Relaxed structures from a DFT study of the intrinsic stacking fault on (111) in a random zinc-blende GaAs0.25P0.75 alloy

They can include metastable forms and reference structures, such as a clean host or a free molecule. Learned potentials proposed many of the starting structures, and made any amorphous part.

The alloy (18 As, 72 Ga and 54 P atoms), relaxed in r2SCAN:
144
Lattice="11.6765 -6.7415 0 0 13.4829 0 1.9461 1.1236 19.1003" pbc="T T T"
Ga 9.791 1.158 0.329
Ga 7.786 4.485 0.316
Ga 11.681 4.517 0.306
Ga 7.846 -2.273 0.439
Ga 11.677 -2.243 0.402
Ga 1.882 1.162 0.412
Ga 5.844 1.179 0.439
Ga 3.873 4.481 0.382
Ga 5.835 7.796 0.399
Ga 1.959 7.858 0.39
Ga 9.726 7.871 0.384
Ga 3.848 11.214 0.443
As 7.753 4.496 2.746
As 11.71 4.513 2.733
P 7.788 -2.264 2.799
P 11.683 -2.259 2.774
P 1.943 1.144 2.783
P 5.814 1.116 2.798
As 9.733 1.095 2.763
P 3.86 4.487 2.751
P 1.98 7.846 2.764
P 5.823 7.876 2.765
P 9.728 7.907 2.754
P 3.904 11.23 2.804
Ga 11.735 2.22 3.549
Ga 5.761 5.65 3.527
Ga 9.733 5.678 3.524
Ga 11.678 -4.486 3.568
Ga 9.738 -1.196 3.602
Ga 5.845 -1.132 3.572
Ga 7.739 2.214 3.613
Ga 3.884 2.263 3.569
Ga 1.94 5.609 3.57
Ga 3.895 8.988 3.584
Ga 7.768 8.981 3.567
Ga 2.004 12.398 3.591
P 11.679 -4.468 5.942
P 9.724 -1.152 5.981
P 5.836 -1.124 5.958
P 3.885 2.244 5.95
P 7.76 2.203 5.982
As 11.702 2.228 5.983
P 1.939 5.602 5.962
As 5.801 5.622 5.966
As 9.748 5.639 5.955
P 3.903 8.995 5.972
P 7.773 9.016 5.952
P 1.982 12.376 5.969
Ga 1.941 1.14 6.707
Ga 7.782 4.44 6.741
Ga 9.727 7.942 6.735
Ga 7.769 -2.243 6.76
Ga 11.68 -2.244 6.77
Ga 5.808 1.11 6.766
Ga 9.693 1.081 6.772
Ga 3.831 4.454 6.795
Ga 11.742 4.524 6.796
Ga 2.011 7.819 6.798
Ga 5.847 7.921 6.792
Ga 3.906 11.237 6.763
P 7.76 -2.235 9.144
P 5.827 1.108 9.149
P 9.736 1.101 9.144
P 3.907 11.213 9.146
P 11.687 -2.222 9.154
As 1.96 1.141 9.152
P 3.872 4.499 9.176
As 7.782 4.483 9.176
P 11.704 4.46 9.168
P 1.957 7.847 9.174
P 5.821 7.888 9.17
As 9.727 7.893 9.176
Ga 5.823 -1.12 9.946
Ga 9.723 -1.135 9.898
Ga 7.783 2.173 9.924
Ga 11.679 2.217 9.943
Ga 3.883 8.981 9.95
Ga 1.965 12.312 9.919
Ga 11.684 -4.422 10.008
Ga 3.946 2.277 9.992
Ga 1.943 5.62 9.976
Ga 9.798 5.592 9.989
Ga 5.784 5.653 9.962
Ga 7.731 9.03 9.977
P 5.823 -1.133 12.319
As 9.741 -1.139 12.334
P 11.688 2.236 12.321
P 1.965 5.617 12.348
P 5.813 5.636 12.329
P 9.741 5.63 12.348
P 3.897 8.963 12.314
P 7.776 8.989 12.335
As 1.949 12.362 12.344
P 11.685 -4.479 12.369
P 3.891 2.267 12.36
As 7.775 2.251 12.352
Ga 11.73 0.015 13.148
Ga 9.782 3.397 13.143
Ga 3.895 6.743 13.142
Ga 7.769 6.737 13.068
Ga 1.961 10.055 13.096
Ga 5.822 10.104 13.076
Ga 9.731 -3.424 13.157
Ga 3.933 0.028 13.152
Ga 7.738 -0.039 13.156
Ga 1.946 3.382 13.151
Ga 5.791 3.421 13.151
Ga 11.64 6.778 13.16
P 9.759 -3.366 15.522
P 3.889 0.031 15.519
P 7.778 0.002 15.504
P 11.689 -0.012 15.515
P 1.947 3.382 15.52
P 5.816 3.369 15.516
P 9.727 3.366 15.505
P 3.876 6.71 15.52
As 7.792 6.725 15.511
P 11.677 6.769 15.529
As 1.938 10.099 15.527
As 5.841 10.114 15.507
Ga 9.736 1.117 16.234
Ga 7.841 -2.224 16.284
Ga 11.687 -2.242 16.31
Ga 1.947 1.149 16.302
Ga 5.837 1.128 16.271
Ga 7.771 4.424 16.315
Ga 3.885 4.481 16.325
Ga 11.625 4.527 16.305
Ga 1.95 7.805 16.345
Ga 5.789 7.827 16.348
Ga 9.767 7.903 16.341
Ga 3.898 11.299 16.341
As 7.794 -2.265 18.714
P 11.702 -2.252 18.691
P 1.93 1.147 18.674
As 5.818 1.142 18.709
As 9.744 1.129 18.673
P 3.873 4.506 18.698
P 7.771 4.502 18.683
P 11.686 4.516 18.658
P 5.828 7.84 18.71
P 1.977 7.852 18.705
P 9.742 7.862 18.702
P 3.887 11.228 18.701

The alloy (18 As, 72 Ga and 54 P atoms), relaxed in r2SCAN:
144
Lattice="11.6765 -6.7415 0 0 13.4829 0 -1.9461 1.1236 19.1002" pbc="T T T"
Ga 9.789 1.159 0.33
Ga 7.788 4.484 0.31
Ga 0.002 11.259 0.311
Ga 9.728 -5.615 0.389
Ga 7.843 -2.271 0.435
Ga 1.878 1.162 0.408
Ga 5.842 1.179 0.444
Ga -0.004 4.497 0.402
Ga 3.87 4.48 0.387
Ga 5.832 7.796 0.398
Ga 1.954 7.86 0.386
Ga 3.845 11.216 0.443
As 7.762 4.493 2.738
As 0.032 11.257 2.742
P 9.735 -5.58 2.761
P 7.79 -2.259 2.793
P 3.903 -2.248 2.803
P 1.941 1.143 2.778
P 5.817 1.116 2.806
As 9.733 1.097 2.764
P 0.004 4.479 2.773
P 3.86 4.484 2.757
P 1.976 7.85 2.758
P 5.824 7.876 2.762
Ga 5.773 5.644 3.513
Ga 9.728 5.674 3.542
Ga 9.739 -1.193 3.6
Ga 2.003 -1.08 3.593
Ga 5.847 -1.134 3.576
Ga 7.742 2.219 3.619
Ga 0.008 2.255 3.578
Ga 3.878 2.252 3.572
Ga 1.934 5.613 3.561
Ga 0.056 8.963 3.556
Ga 3.891 8.991 3.574
Ga 7.775 8.986 3.552
P 7.782 -4.458 5.93
P 1.926 5.609 5.948
As 5.821 5.614 5.948
P 1.979 -1.099 5.972
P 5.84 -1.129 5.965
P 9.727 -1.147 5.98
P 3.875 2.226 5.954
P 7.765 2.209 5.989
P 0.011 2.273 5.958
As 9.738 5.633 5.979
As 0.02 8.968 5.992
P 3.896 9.002 5.958
Ga 9.725 -5.534 6.73
Ga 3.83 4.46 6.724
Ga 5.852 7.924 6.728
Ga 3.897 -2.243 6.762
Ga 7.782 -2.244 6.762
Ga 1.935 1.13 6.766
Ga 5.816 1.111 6.759
Ga 9.687 1.078 6.791
Ga 7.776 4.43 6.8
Ga -0.002 4.502 6.777
Ga 2.013 7.822 6.796
Ga 0.071 11.266 6.799
P 7.79 -2.224 9.148
P 1.939 1.113 9.149
P 5.841 1.104 9.136
P 3.873 11.244 9.146
As 9.747 -5.587 9.167
P 9.718 1.109 9.169
P 7.798 4.443 9.171
P -0.007 4.512 9.165
As 3.877 4.484 9.164
P 1.942 7.866 9.173
As 5.842 7.886 9.171
P 0.025 11.219 9.169
Ga 5.831 -1.132 9.894
Ga 3.891 2.177 9.921
Ga 9.742 5.57 9.906
Ga -0.009 8.972 9.929
Ga 7.789 -4.419 10.014
Ga 1.941 -1.114 9.955
Ga 9.726 -1.121 9.963
Ga 7.774 2.211 9.964
Ga 0.061 2.289 9.99
Ga 1.895 5.647 9.986
Ga 5.896 5.585 9.985
Ga 3.846 9.022 9.975
As 5.849 -1.138 12.332
P 9.75 -1.126 12.339
P 7.791 2.233 12.335
P 1.922 5.634 12.346
P 5.844 5.628 12.345
As 9.728 5.621 12.335
P 0.004 8.958 12.3
P 3.884 8.988 12.334
P 1.935 12.353 12.325
P 7.79 -4.478 12.372
P 0.001 2.271 12.359
As 3.883 2.253 12.351
Ga 9.731 -3.359 13.149
Ga 0.039 0.029 13.144
Ga 9.748 3.313 13.088
Ga 5.887 3.399 13.148
Ga 0 6.743 13.142
Ga 3.878 6.738 13.074
Ga 1.928 10.101 13.07
Ga 3.849 -0.036 13.159
Ga 7.839 0.01 13.15
Ga 1.901 3.418 13.159
Ga 7.745 6.777 13.157
Ga 5.836 10.061 13.158
P 5.869 -3.365 15.523
P 9.734 -3.359 15.518
P 0 0.031 15.514
P 3.891 0.003 15.506
P 7.799 -0.014 15.516
P 1.927 3.368 15.522
P 5.836 3.367 15.51
As 9.728 3.357 15.521
P -0.014 6.711 15.52
As 3.904 6.726 15.517
P 7.787 6.769 15.526
As 1.951 10.113 15.503
Ga 5.847 1.118 16.235
Ga 9.733 -5.593 16.298
Ga 3.949 -2.224 16.283
Ga 7.796 -2.244 16.311
Ga 1.946 1.127 16.271
Ga 9.735 1.063 16.345
Ga 3.88 4.424 16.321
Ga -0.006 4.482 16.325
Ga 7.738 4.526 16.301
Ga 1.898 7.827 16.349
Ga 5.879 7.904 16.343
Ga 0.008 11.3 16.339
P 9.712 -5.596 18.67
P 7.806 -2.255 18.692
As 1.923 1.144 18.71
As 5.849 1.132 18.673
P 9.757 1.11 18.705
P -0.022 4.507 18.698
P 3.877 4.503 18.689
P 7.795 4.515 18.654
P 1.931 7.839 18.712
P 5.849 7.863 18.703
P -0.009 11.23 18.7
As 3.898 11.218 18.713

The alloy (18 As, 72 Ga and 54 P atoms), relaxed in r2SCAN:
144
Lattice="11.6765 -6.7415 0 0 13.4829 0 0 -2.2472 19.0999" pbc="T T T"
Ga 9.791 1.156 0.324
Ga 7.785 4.485 0.312
Ga 0.004 11.258 0.312
Ga 9.728 -5.611 0.384
Ga 3.847 -2.272 0.438
Ga 7.845 -2.279 0.44
Ga 11.675 -2.249 0.407
Ga 1.878 1.162 0.408
Ga 5.84 1.178 0.444
Ga 3.871 4.479 0.384
Ga 5.837 7.795 0.401
Ga 1.958 7.856 0.391
As 7.754 4.501 2.74
As 0.034 11.259 2.741
P 9.732 -5.57 2.755
P 3.904 -2.252 2.796
P 7.791 -2.269 2.8
P 5.812 1.118 2.804
As 9.736 1.094 2.755
P 1.938 1.15 2.778
P 0.007 4.475 2.781
P 3.859 4.487 2.754
P 1.98 7.845 2.764
P 5.827 7.877 2.768
Ga 5.761 5.648 3.527
Ga 9.728 5.687 3.522
Ga 7.774 -4.506 3.579
Ga 9.739 -1.195 3.595
Ga 2.012 -1.073 3.582
Ga 5.847 -1.137 3.566
Ga 0.003 2.249 3.592
Ga 7.746 2.218 3.6
Ga 3.873 2.262 3.573
Ga 1.937 5.608 3.571
Ga 0.058 8.959 3.55
Ga 3.896 8.99 3.579
P 5.839 -1.131 5.95
P 7.782 -4.475 5.968
P 1.994 -1.088 5.958
P 9.728 -1.15 5.972
P 3.868 2.241 5.956
P 7.772 2.207 5.964
P 0.005 2.263 5.977
P 1.934 5.598 5.962
As 5.803 5.619 5.966
As 9.739 5.651 5.952
As 0.023 8.965 5.984
P 3.902 8.999 5.966
Ga 5.815 1.116 6.709
Ga 7.785 4.434 6.743
Ga 0.073 11.281 6.735
Ga 9.73 -5.548 6.796
Ga 3.9 -2.242 6.759
Ga 7.78 -2.242 6.75
Ga 11.672 -2.244 6.776
Ga 1.942 1.133 6.778
Ga 9.686 1.075 6.78
Ga 3.83 4.454 6.791
Ga 2.016 7.817 6.791
Ga 5.841 7.92 6.786
P 3.891 -2.261 9.144
P 7.792 -2.261 9.13
P 9.737 -5.579 9.171
P 11.671 -2.251 9.16
P 1.933 1.14 9.166
As 5.826 1.12 9.155
P 9.737 1.077 9.158
P 3.858 4.497 9.169
As 7.783 4.496 9.181
P 1.975 7.832 9.164
P 5.821 7.885 9.161
As 0.032 11.256 9.169
Ga 7.777 -4.49 9.909
Ga 5.841 -1.189 9.913
Ga 0.014 8.93 9.898
Ga 9.724 -1.154 9.956
Ga 2.015 -1.084 9.992
Ga 7.841 2.205 10.003
Ga 0 2.262 9.968
Ga 3.837 2.277 9.978
Ga 1.929 5.601 9.955
Ga 5.78 5.647 9.956
Ga 9.739 5.688 9.995
Ga 3.884 8.998 9.958
As 7.794 -4.504 12.342
As 5.831 -1.117 12.345
P 9.739 -1.136 12.33
P 0.022 2.25 12.343
As 11.674 2.245 12.33
P 3.869 2.262 12.341
P 1.948 5.588 12.317
P 5.827 5.614 12.32
P 3.877 8.982 12.326
P 1.95 -1.1 12.359
P 7.791 2.251 12.357
P 9.737 5.632 12.359
Ga -0.001 0.012 13.142
Ga 1.949 3.371 13.148
Ga 5.823 3.368 13.071
Ga 0.014 6.684 13.097
Ga 3.876 6.731 13.071
Ga 7.782 6.687 13.147
Ga 1.981 10.141 13.144
Ga 5.791 -3.404 13.16
Ga 9.787 -3.356 13.153
Ga 3.849 0.048 13.158
Ga 7.834 0.022 13.153
Ga 9.694 3.406 13.153
P 5.833 -3.364 15.507
P 9.744 -3.38 15.518
P 0.002 0.014 15.513
P 3.872 0 15.521
P 7.781 -0.004 15.514
As 11.669 -0.011 15.528
P 1.933 3.342 15.524
As 5.848 3.358 15.515
P 9.733 3.401 15.523
As 3.896 6.745 15.503
P 7.814 6.749 15.514
P 1.942 10.145 15.514
Ga 7.79 -2.254 16.241
Ga 9.742 -5.612 16.305
Ga 3.889 -2.242 16.271
Ga 1.938 1.112 16.323
Ga 5.825 1.056 16.32
Ga 9.681 1.16 16.304
Ga 0.006 4.434 16.349
Ga 7.824 4.536 16.339
Ga 1.953 7.93 16.339
Ga 5.896 7.889 16.28
Ga 0.001 11.263 16.298
Ga 3.845 4.459 16.351
P 9.755 -5.626 18.687
As 3.868 -2.231 18.71
As 7.795 -2.245 18.679
P 1.926 1.134 18.696
P 5.823 1.13 18.687
P 9.74 1.144 18.658
P 0.03 4.475 18.708
P 3.881 4.468 18.713
P 7.797 4.491 18.7
P 11.658 4.515 18.671
As 5.847 7.843 18.71
P 1.938 7.854 18.699

The alloy (18 As, 72 Ga and 54 P atoms), relaxed in r2SCAN:
144
Lattice="11.6765 -6.7415 0 0 13.4829 0 -1.9461 1.1236 19.1002" pbc="T T T"
Ga 9.794 1.158 0.331
Ga 7.786 4.483 0.315
Ga 0.005 11.256 0.31
Ga 9.729 -5.615 0.39
Ga 7.847 -2.271 0.439
Ga 1.878 1.16 0.41
Ga 5.843 1.178 0.448
Ga 0 4.497 0.408
Ga 3.869 4.478 0.386
Ga 5.836 7.799 0.402
Ga 1.958 7.859 0.396
Ga 3.852 11.212 0.445
As 7.748 4.497 2.744
As 0.031 11.256 2.74
P 9.731 -5.579 2.761
P 3.91 -2.251 2.805
P 7.791 -2.259 2.798
P 1.937 1.143 2.781
P 5.813 1.118 2.809
As 9.736 1.096 2.766
P 0.006 4.48 2.78
P 3.853 4.484 2.755
P 1.977 7.85 2.77
P 5.824 7.884 2.768
Ga 5.754 5.654 3.511
Ga 9.724 5.673 3.527
Ga 9.741 -1.195 3.598
Ga 2.01 -1.085 3.578
Ga 5.851 -1.131 3.575
Ga 7.744 2.217 3.605
Ga 0.002 2.254 3.575
Ga 3.874 2.255 3.57
Ga 1.936 5.613 3.567
Ga 0.056 8.965 3.555
Ga 3.893 8.992 3.583
Ga 7.777 8.987 3.56
P 7.786 -4.456 5.931
P 1.987 -1.109 5.941
P 3.87 2.233 5.94
P 0.003 2.272 5.943
P 1.937 5.604 5.947
As 5.795 5.624 5.933
As 9.739 5.631 5.949
P 9.73 -1.153 5.965
P 5.847 -1.127 5.951
P 7.769 2.206 5.961
As 0.024 8.971 5.98
P 3.901 8.999 5.96
Ga 5.845 -3.368 6.743
Ga 0.072 0.039 6.707
Ga 3.909 0 6.736
Ga 5.824 3.315 6.708
Ga 1.945 3.374 6.746
Ga 7.764 6.814 6.717
Ga 9.73 -3.379 6.765
Ga 7.794 -0.026 6.752
Ga 9.68 3.334 6.781
Ga -0.003 6.666 6.774
Ga 3.822 6.772 6.783
Ga 2.004 10.156 6.781
P 5.84 -3.362 9.128
As 0.033 0.012 9.144
P 3.902 -0.017 9.116
P 7.806 -0.017 9.135
P 1.924 3.387 9.132
As 5.831 3.352 9.147
P -0.001 6.721 9.149
As 7.762 6.774 9.149
P 9.729 -3.347 9.155
P 9.737 3.325 9.154
P 3.848 6.761 9.163
P 1.97 10.108 9.159
Ga 5.85 -1.118 9.884
Ga 3.826 2.209 9.908
Ga 9.729 5.563 9.914
Ga 0.021 8.967 9.919
Ga 3.908 8.997 9.946
Ga 7.787 -4.42 9.98
Ga 2.009 -1.15 9.965
Ga 9.737 -1.12 9.955
Ga 7.822 2.198 9.975
Ga -0.01 2.308 9.978
Ga 1.93 5.616 9.954
Ga 5.772 5.648 9.974
As 5.853 -1.134 12.334
P 9.751 -1.123 12.342
As 3.866 2.257 12.348
P 1.929 5.626 12.334
P 5.824 5.635 12.347
As 9.726 5.617 12.349
P 0.015 8.957 12.302
P 3.902 8.978 12.324
P 1.945 12.347 12.339
P 7.788 -4.477 12.357
P 7.801 2.234 12.351
P -0.015 2.274 12.36
Ga 0.04 0.029 13.145
Ga 9.758 3.31 13.104
Ga 5.879 3.4 13.138
Ga 0.007 6.739 13.137
Ga 3.871 6.738 13.093
Ga 1.944 10.094 13.071
Ga 9.721 -3.356 13.154
Ga 3.853 -0.033 13.165
Ga 7.843 0.011 13.162
Ga 1.889 3.419 13.165
Ga 7.735 6.779 13.153
Ga 5.841 10.061 13.158
P 5.87 -3.364 15.523
P 9.728 -3.359 15.522
P -0.001 0.032 15.515
P 3.892 0.008 15.51
P 7.799 -0.013 15.525
P 1.92 3.369 15.526
P 5.832 3.369 15.503
As 9.729 3.358 15.532
P -0.012 6.71 15.518
As 3.896 6.728 15.531
P 7.781 6.77 15.523
As 1.954 10.11 15.504
Ga 5.848 1.122 16.24
Ga 9.73 -5.594 16.298
Ga 3.951 -2.222 16.282
Ga 7.795 -2.243 16.318
Ga 1.945 1.127 16.275
Ga 9.739 1.062 16.348
Ga 3.877 4.423 16.322
Ga -0.011 4.482 16.327
Ga 7.734 4.528 16.301
Ga 5.876 7.906 16.346
Ga 0.013 11.3 16.341
Ga 1.894 7.828 16.36
P 9.713 -5.599 18.671
P 7.811 -2.256 18.698
As 1.925 1.14 18.714
As 5.853 1.132 18.678
P 9.764 1.108 18.708
P -0.022 4.504 18.699
P 3.877 4.499 18.689
P 7.794 4.514 18.655
P 1.934 7.839 18.721
P 5.851 7.862 18.707
P -0.003 11.227 18.702
As 3.905 11.217 18.712

The alloy (18 As, 72 Ga and 54 P atoms), relaxed in r2SCAN:
144
Lattice="11.6765 -6.7415 0 0 13.4829 0 0 -2.2472 19.1002" pbc="T T T"
Ga 9.792 1.159 0.336
Ga 7.784 4.486 0.315
Ga 0.004 11.259 0.313
Ga 9.726 -5.612 0.386
Ga 3.851 -2.269 0.445
Ga 7.845 -2.272 0.439
Ga 11.675 -2.245 0.405
Ga 1.877 1.162 0.41
Ga 5.842 1.18 0.449
Ga 3.868 4.479 0.385
Ga 5.836 7.8 0.4
Ga 1.957 7.859 0.397
As 7.749 4.496 2.745
As 0.035 11.254 2.742
P 9.732 -5.579 2.758
P 3.911 -2.252 2.805
P 7.791 -2.263 2.799
P 1.939 1.142 2.78
P 5.815 1.117 2.809
As 9.736 1.095 2.769
P 0.007 4.476 2.778
P 3.855 4.481 2.754
P 1.977 7.846 2.77
P 5.826 7.88 2.766
Ga 5.755 5.651 3.514
Ga 9.727 5.674 3.52
Ga 7.777 -4.499 3.563
Ga 9.742 -1.197 3.594
Ga 2.012 -1.083 3.58
Ga 5.851 -1.131 3.575
Ga 0.004 2.249 3.576
Ga 7.744 2.218 3.609
Ga 3.876 2.253 3.569
Ga 1.936 5.609 3.568
Ga 0.056 8.963 3.559
Ga 3.894 8.989 3.577
P 7.785 -4.459 5.935
P 1.986 -1.101 5.944
P 3.871 2.232 5.939
P 0.008 2.267 5.945
P 1.938 5.601 5.948
As 5.795 5.622 5.937
As 9.741 5.635 5.939
P 5.844 -1.122 5.952
P 9.729 -1.15 5.959
P 7.766 2.21 5.966
As 0.021 8.975 5.984
P 3.9 8.999 5.951
Ga 5.839 -3.363 6.735
Ga 0.066 0.035 6.722
Ga 3.906 0.006 6.746
Ga 5.818 3.311 6.719
Ga 1.95 3.369 6.75
Ga 7.769 6.806 6.717
Ga 9.736 -3.376 6.752
Ga 11.674 -0.077 6.771
Ga 7.794 -0.025 6.751
Ga 9.675 3.346 6.778
Ga 3.823 6.775 6.781
Ga 2.008 10.162 6.77
P 5.829 -3.355 9.117
P 9.74 -3.344 9.135
P 3.896 -0.009 9.13
P 7.805 -0.014 9.134
P 9.732 3.342 9.15
P 1.934 3.377 9.137
P 0 6.721 9.146
As 7.774 6.759 9.15
P 1.975 10.119 9.144
As 0.026 0.003 9.167
As 5.824 3.345 9.162
P 3.849 6.766 9.16
Ga 7.788 -4.418 9.916
Ga 5.846 -1.112 9.884
Ga 9.734 -1.123 9.947
Ga 1.936 5.609 9.943
Ga 0.022 8.983 9.87
Ga 3.898 9.003 9.947
Ga 11.67 -4.435 9.975
Ga 2.01 -1.154 9.983
Ga 3.824 2.206 9.965
Ga 7.831 2.202 9.973
Ga 5.773 5.649 9.966
Ga 9.73 5.559 9.985
As 5.83 -1.103 12.333
P 9.742 -1.128 12.333
P 3.859 2.248 12.34
P 7.789 2.252 12.346
P 1.953 5.585 12.318
P 5.826 5.608 12.336
As 0.003 8.996 12.319
P 3.885 8.982 12.328
As 7.799 -4.493 12.355
P 1.948 -1.116 12.362
P 0.015 2.256 12.355
P 9.733 5.606 12.359
Ga 11.671 -6.738 13.132
Ga 5.817 3.356 13.073
Ga 0.02 6.691 13.092
Ga 3.878 6.731 13.079
Ga 7.784 6.684 13.143
Ga 5.794 -3.393 13.159
Ga 9.788 -3.344 13.169
Ga 3.844 0.04 13.164
Ga 7.834 0.028 13.154
Ga 1.948 3.369 13.154
Ga 9.693 3.392 13.168
Ga 1.986 10.134 13.157
P 5.834 -3.36 15.506
P 9.746 -3.378 15.53
P -0.001 0.009 15.508
P 3.87 -0.007 15.525
P 7.78 -0.004 15.514
As 11.672 -0.009 15.526
P 1.934 3.34 15.529
As 5.845 3.352 15.517
P 9.731 3.392 15.533
As 3.897 6.743 15.509
P 7.817 6.747 15.512
P 1.943 10.139 15.524
Ga 7.79 -2.251 16.245
Ga 9.743 -5.614 16.308
Ga 3.889 -2.245 16.279
Ga 1.935 1.108 16.323
Ga 5.823 1.052 16.323
Ga 9.681 1.153 16.312
Ga 7.822 4.534 16.339
Ga 1.954 7.927 16.348
Ga 5.899 7.891 16.276
Ga 0 11.261 16.3
Ga 0.008 4.438 16.352
Ga 3.845 4.457 16.356
P 9.755 -5.624 18.69
As 3.869 -2.228 18.716
As 7.797 -2.237 18.682
P 1.923 1.134 18.696
P 5.822 1.132 18.69
P 9.739 1.145 18.664
P 0.031 4.483 18.711
P 3.88 4.471 18.718
P 7.795 4.493 18.701
P 11.657 4.517 18.672
As 5.85 7.85 18.708
P 1.94 7.858 18.707

The alloy (18 As, 72 Ga and 54 P atoms), relaxed in r2SCAN:
144
Lattice="11.6765 -6.7415 0 0 13.4829 0 1.9461 1.1236 19.1002" pbc="T T T"
Ga 9.789 1.158 0.332
Ga 7.781 4.482 0.311
Ga 11.68 4.516 0.316
Ga 7.845 -2.273 0.443
Ga 11.675 -2.245 0.405
Ga 1.877 1.159 0.409
Ga 5.842 1.179 0.448
Ga 3.868 4.478 0.383
Ga 5.834 7.798 0.399
Ga 1.957 7.857 0.397
Ga 9.726 7.87 0.391
Ga 3.848 11.212 0.444
As 7.75 4.496 2.741
As 11.712 4.518 2.745
P 7.794 -2.261 2.803
P 11.686 -2.262 2.778
P 1.94 1.142 2.779
P 5.817 1.119 2.81
As 9.736 1.096 2.766
P 3.858 4.484 2.753
P 1.981 7.848 2.771
P 5.827 7.883 2.765
P 9.734 7.907 2.763
P 3.911 11.232 2.803
Ga 11.733 2.222 3.55
Ga 5.758 5.654 3.512
Ga 9.723 5.675 3.521
Ga 11.684 -4.488 3.575
Ga 9.745 -1.194 3.599
Ga 5.851 -1.132 3.57
Ga 7.746 2.22 3.612
Ga 3.874 2.255 3.566
Ga 1.938 5.609 3.567
Ga 3.897 8.993 3.581
Ga 7.775 8.984 3.565
Ga 2.014 12.4 3.587
P 11.687 -4.47 5.943
P 5.841 -1.129 5.945
P 3.866 2.233 5.935
P 1.938 5.599 5.947
As 5.798 5.625 5.935
As 9.735 5.633 5.941
P 7.781 9.022 5.938
P 9.731 -1.151 5.966
P 7.767 2.211 5.969
As 11.698 2.231 5.973
P 3.904 8.999 5.958
P 1.99 12.378 5.952
Ga 9.733 -3.384 6.749
Ga 3.916 0.008 6.744
Ga 7.784 -0.03 6.742
Ga 5.812 3.315 6.708
Ga 7.767 6.808 6.732
Ga 11.738 6.779 6.705
Ga 11.68 -0.071 6.771
Ga 9.685 3.343 6.781
Ga 1.951 3.371 6.76
Ga 3.822 6.771 6.775
Ga 2.003 10.15 6.771
Ga 5.843 10.121 6.754
P 9.735 -3.356 9.13
P 3.915 -0.002 9.128
P 7.791 -0.023 9.12
P 11.687 -0.013 9.147
As 5.813 3.351 9.146
As 11.697 6.751 9.142
P 1.968 10.099 9.146
P 5.837 10.13 9.144
P 9.748 3.339 9.154
P 1.936 3.383 9.154
P 3.846 6.758 9.151
As 7.769 6.762 9.17
Ga 5.845 -1.111 9.936
Ga 9.737 -1.122 9.888
Ga 7.824 2.203 9.915
Ga 11.697 2.231 9.933
Ga 3.901 8.987 9.94
Ga 2.012 12.331 9.908
Ga 11.669 -4.436 9.973
Ga 3.829 2.209 9.979
Ga 1.938 5.618 9.966
Ga 5.76 5.646 9.972
Ga 9.737 5.559 9.978
Ga 7.795 9.064 9.966
P 5.825 -1.127 12.321
As 9.744 -1.135 12.336
P 11.694 2.24 12.324
P 1.965 5.614 12.349
P 5.808 5.633 12.344
P 9.73 5.622 12.349
P 3.907 8.961 12.315
P 7.788 8.994 12.336
As 1.953 12.363 12.344
P 11.675 -4.482 12.353
P 3.865 2.253 12.361
As 7.779 2.258 12.353
Ga 5.778 3.411 13.142
Ga 7.767 6.738 13.075
Ga 1.97 10.056 13.098
Ga 5.83 10.108 13.076
Ga 9.734 -3.42 13.164
Ga 3.931 0.024 13.167
Ga 7.741 -0.035 13.157
Ga 11.733 0.018 13.152
Ga 1.932 3.377 13.154
Ga 9.786 3.396 13.155
Ga 3.892 6.743 13.151
Ga 11.635 6.775 13.151
P 9.765 -3.363 15.527
P 3.892 0.029 15.531
P 7.782 0.006 15.505
P 11.691 -0.009 15.519
P 1.943 3.381 15.522
P 5.812 3.365 15.51
P 9.73 3.367 15.515
P 3.876 6.712 15.527
As 7.792 6.728 15.518
P 11.676 6.769 15.522
As 1.942 10.101 15.529
As 5.846 10.116 15.508
Ga 9.738 1.118 16.24
Ga 7.844 -2.221 16.284
Ga 11.688 -2.239 16.317
Ga 1.945 1.147 16.302
Ga 5.839 1.129 16.276
Ga 7.767 4.422 16.313
Ga 3.883 4.479 16.323
Ga 11.629 4.529 16.307
Ga 9.77 7.904 16.344
Ga 3.901 11.297 16.348
Ga 1.951 7.807 16.351
Ga 5.789 7.828 16.354
As 7.794 -2.265 18.713
P 11.7 -2.254 18.697
P 1.924 1.143 18.674
As 5.816 1.141 18.714
As 9.741 1.129 18.679
P 3.869 4.502 18.696
P 7.765 4.499 18.682
P 11.685 4.515 18.661
P 5.825 7.839 18.716
P 1.974 7.851 18.711
P 9.741 7.861 18.704
P 3.884 11.225 18.707
